Relaxed structures from a DFT study of MeSO3H adsorbed on amorphous Al2O3 with 7.2 OH per nm²

They can include metastable forms and reference structures, such as a clean host or a free molecule. Learned potentials proposed many of the starting structures, and made any amorphous part.

A slab (Al36CH18O64S), relaxed in r2SCAN+rVV10 with the first 52 atoms held:
120
Lattice="10.3634 0 0 -0.0736 10.699 0 0 0 33" pbc="T T F"
H 0.559 4.656 5
H 9.607 0.713 5.199
H 5.632 10.403 5.731
O 0.467 5.129 5.829
O 9.748 10.666 5.761
H 9.216 6.821 6.071
O 5.081 10.394 6.52
H 5.85 3.325 6.611
H 1.074 0.032 6.696
O 8.667 6.339 6.703
O 9.895 2.857 6.856
O 7.309 9.059 6.923
O 7.394 1.112 7.008
O 5.21 2.731 7.013
O 2.407 3.369 7.13
Al 9.449 4.684 7.081
Al 1.776 5.05 7.104
O 2.843 6.349 7.106
Al 8.641 10.293 7.097
O 1.708 0.529 7.281
Al 1.059 2.227 7.485
Al 5.694 1.061 7.626
O 7.882 4.029 7.639
O 9.609 8.793 7.656
Al 5.698 9.097 7.78
Al 8.473 2.212 7.85
Al 8.071 7.673 7.858
O 3.776 9.044 8.201
Al 3.864 3.176 8.336
O 0.419 4.942 8.326
O 9.387 0.712 8.424
Al 3.141 7.388 8.432
O 4.031 1.361 8.509
O 6.329 7.542 8.528
Al 2.936 10.63 8.5
O 5.972 10.427 8.972
Al 6.879 4.149 9.114
O 0.801 2.328 9.245
O 5.134 4.168 9.174
Al 10.305 8.272 9.16
O 1.593 7.613 9.329
O 9.011 7.104 9.36
O 7.605 2.534 9.503
O 2.728 4.054 9.619
Al 0.226 0.58 9.739
O 4.096 6.629 9.674
Al 0.954 4.024 9.782
O 1.936 10.629 9.955
O 7.274 5.504 10.122
Al 5.875 6.843 10.183
O 9.971 9.604 10.252
Al 4.009 4.947 10.604
Al 5.884 10.109 10.643
Al 8.889 5.937 10.717
O 10.062 4.548 10.954
Al 8.013 1.802 11.085
Al 1.998 7.28 11.074
O 9.733 1.308 11.204
O 6.366 8.441 11.21
O 4.383 10.551 11.498
O 6.877 0.546 11.58
O 2.476 5.652 11.561
O 5.232 5.975 11.616
O 0.298 7.448 11.67
Al 2.552 10.393 11.681
O 4.508 3.585 11.786
Al 10.101 9.139 11.902
O 2.767 8.532 12.055
O 7.657 3.061 12.246
O 2.291 1.451 12.307
O 8.641 5.963 12.509
O 0.901 10.237 12.52
Al 0.388 1.22 12.703
Al 3.524 2.545 12.783
Al 6.029 3.344 12.803
Al 9.638 4.402 12.834
Al 7.078 8.47 12.896
Al 5.365 0.223 13.038
O 8.822 8.639 12.962
Al 2.256 5.41 13.289
Al 5.171 6.135 13.321
O 0.152 2.887 13.373
Al 9.938 7.038 13.434
O 5.068 1.904 13.489
O 0.559 5.507 13.564
H 1.609 3.348 13.769
O 2.564 3.709 13.779
O 6.619 9.974 13.796
O 6.012 4.698 13.913
O 3.514 6.543 13.875
O 6.486 7.15 13.877
Al 2.864 8.331 13.919
O 3.886 9.993 13.905
O 9.441 0.8 13.953
O 1.019 8.034 14.155
O 8.629 4.183 14.392
Al 7.562 5.638 14.495
Al 9.105 2.49 14.587
Al 8.023 10.63 14.69
H 3.907 10.037 14.879
O 8.939 6.814 14.952
H 0.932 8.161 15.109
O 7.64 1.597 15.295
H 8.664 7.648 15.386
O 3.017 8.555 15.696
H 6.972 2.022 15.864
O 8.401 9.431 15.883
H 0.464 3.213 16.142
O 10.031 2.678 16.235
H 3.391 7.837 16.205
O 6.979 5.559 16.291
H 8.973 9.661 16.616
H 9.413 3.22 16.835
O 6.232 3.3 16.885
S 7.041 4.439 17.272
O 8.421 4.103 17.635
H 5.301 5.433 18.483
C 6.324 5.149 18.717
H 6.912 6.019 18.998
H 6.346 4.395 19.501
